Relaxed structures: P-3m1 BaMg2Bi2(0001) on P63mc BeO(11-20)

2 cells of BaMg2Bi2(0001) on 2 of BeO(11-20), with [11-20] along [1-100]; the film is strained by +3.7% and −4.2% in the plane and +0.5% along its normal. The learned potential PET-MAD placed the film on the substrate, for up to three pairs of terminations. DFT then relaxed up to 6 Å on each side of the interface, with the rest of the substrate held and the rest of the film rigid, and the same atoms of each slab alone.

The strained slab of P-3m1 BaMg2Bi2(0001) alone (6 Ba, 12 Bi and 12 Mg atoms), relaxed in r2SCAN+rVV10:
30
Lattice="0 4.657 0 -8.7324 0 0 0 0 35.84" pbc="T T F"
Mg -2.717 1.087 6.723
Mg -7.082 3.415 6.723
Bi -8.593 1.087 7.309
Bi -4.227 3.416 7.31
Ba -5.699 1.088 9.636
Ba -1.334 3.416 9.633
Bi -2.853 1.089 11.831
Bi -7.219 3.417 11.831
Mg -8.717 1.088 12.774
Mg -4.35 3.417 12.774
Mg -2.803 1.086 14.777
Mg -7.169 3.415 14.777
Bi -8.668 1.088 15.718
Bi -4.302 3.416 15.718
Ba -5.76 1.088 17.918
Ba -1.393 3.416 17.918
Bi -2.853 1.089 20.118
Bi -7.219 3.417 20.118
Mg -8.717 1.088 21.061
Mg -4.35 3.417 21.061
Mg -2.803 1.086 23.064
Mg -7.169 3.415 23.064
Bi -8.668 1.088 24.005
Bi -4.302 3.416 24.005
Ba -5.816 1.089 26.215
Ba -1.449 3.417 26.215
Bi -2.918 1.089 28.535
Bi -7.284 3.417 28.535
Mg -0.07 1.089 29.109
Mg -4.436 3.417 29.109
